Relaxed structures: Im-3m V(110) on P63/mmc Tc(10-10)

8 cells of V(110) on 4 of Tc(10-10), with [1-11] along [1-21-3]; the film is strained by +0.3% and −5.0% in the plane and +3.4% along its normal. The learned potential PET-MAD placed the film on the substrate, for up to three pairs of terminations. DFT then relaxed up to 6 Å on each side of the interface, with the rest of the substrate held and the rest of the film rigid, and the same atoms of each slab alone.

The interface (Tc40V48), relaxed in r2SCAN+rVV10:
88
Lattice="2.7333 4.3765 0 -8.1999 4.3765 0 0 0 35.84" pbc="T T F"
Tc -5.469 3.28 6.591
Tc -2.736 3.28 6.591
Tc -0.003 3.28 6.591
Tc -5.469 7.657 6.591
Tc -1.362 1.089 7.265
Tc -6.829 5.466 7.265
Tc -4.095 5.466 7.265
Tc -1.362 5.466 7.265
Tc -4.101 3.281 8.812
Tc -1.368 3.28 8.812
Tc 1.365 3.28 8.812
Tc -4.101 7.657 8.812
Tc -0.001 1.091 9.61
Tc -5.468 5.467 9.61
Tc -2.734 5.467 9.61
Tc -0.001 5.467 9.61
Tc -5.467 3.282 11.224
Tc -2.733 3.282 11.224
Tc 0 3.282 11.224
Tc -5.467 7.659 11.224
Tc -1.366 1.091 11.984
Tc -6.835 5.48 11.978
Tc -4.1 5.467 11.959
Tc -1.367 5.46 11.979
Tc -4.077 3.284 13.593
Tc -1.349 3.269 13.627
Tc 1.345 3.297 13.629
Tc -4.123 7.657 13.59
Tc 0.017 1.096 14.297
Tc -5.463 5.458 14.277
Tc -2.741 5.482 14.278
Tc -0.017 5.469 14.297
Tc -5.468 3.289 15.876
Tc -2.686 3.402 15.985
Tc -5.502 7.542 15.965
Tc -0.008 3.269 16.153
Tc -1.374 1.072 16.555
Tc -6.892 5.301 16.618
Tc -4.096 5.473 16.57
Tc -1.311 5.658 16.609
V -1.965 2.429 18.5
V -4.316 3.01 18.48
V 1.93 4.078 18.495
V -3.92 7.884 18.487
V 0.432 1.951 18.624
V -0.476 4.559 18.603
V -5.333 5.793 18.646
V -2.886 5.091 18.65
V -1.384 1.067 20.706
V -0.018 3.256 20.727
V -2.409 3.765 20.733
V -4.788 4.333 20.72
V -7.166 4.908 20.721
V -1.069 5.976 20.715
V -3.447 6.551 20.72
V -5.826 7.12 20.733
V 0.496 1.892 22.918
V -1.906 2.437 22.917
V -4.293 2.981 22.901
V 1.872 4.071 22.918
V -0.529 4.615 22.917
V -2.921 5.172 22.916
V -5.312 5.713 22.917
V -3.941 7.903 22.899
V -1.383 1.065 25.118
V -0.016 3.253 25.118
V -2.407 3.8 25.118
V -4.799 4.348 25.118
V -7.191 4.895 25.118
V -1.041 5.989 25.118
V -3.433 6.536 25.118
V -5.824 7.083 25.118
V 0.498 1.884 27.295
V -1.894 2.431 27.295
V -4.285 2.978 27.295
V 1.864 4.072 27.295
V -0.527 4.619 27.295
V -2.919 5.166 27.295
V -5.311 5.713 27.295
V -3.944 7.901 27.295
V -1.382 1.06 29.339
V -0.015 3.249 29.339
V -2.407 3.796 29.339
V -4.798 4.343 29.339
V -7.19 4.89 29.339
V -1.04 5.984 29.339
V -3.432 6.531 29.339
V -5.823 7.078 29.339

The strained slab of Im-3m V(110) alone (V48), relaxed in r2SCAN+rVV10:
48
Lattice="2.7333 4.3765 0 -8.1999 4.3765 0 0 0 24" pbc="T T F"
V 0.496 1.889 6.614
V -1.896 2.437 6.614
V -4.286 2.983 6.613
V 1.864 4.077 6.614
V -0.529 4.625 6.614
V -2.921 5.172 6.614
V -5.311 5.718 6.613
V -3.946 7.907 6.614
V -1.383 1.069 8.698
V -0.016 3.257 8.698
V -2.408 3.804 8.699
V -4.8 4.351 8.698
V -7.191 4.898 8.698
V -1.042 5.992 8.699
V -3.433 6.539 8.699
V -5.824 7.086 8.698
V 0.496 1.889 10.866
V -1.895 2.436 10.867
V -4.287 2.983 10.866
V 1.863 4.078 10.866
V -0.528 4.625 10.867
V -2.921 5.172 10.867
V -5.312 5.719 10.866
V -3.946 7.907 10.866
V -1.382 1.069 13.082
V -0.016 3.257 13.082
V -2.407 3.804 13.082
V -4.799 4.351 13.082
V -7.191 4.899 13.082
V -1.041 5.993 13.082
V -3.432 6.54 13.082
V -5.824 7.087 13.082
V 0.498 1.887 15.259
V -1.894 2.435 15.259
V -4.285 2.982 15.259
V 1.865 4.076 15.259
V -0.527 4.623 15.259
V -2.919 5.17 15.259
V -5.31 5.717 15.259
V -3.944 7.905 15.259
V -1.381 1.064 17.303
V -0.015 3.253 17.303
V -2.406 3.8 17.303
V -4.798 4.347 17.303
V -7.19 4.894 17.303
V -1.04 5.988 17.303
V -3.431 6.535 17.303
V -5.823 7.082 17.303
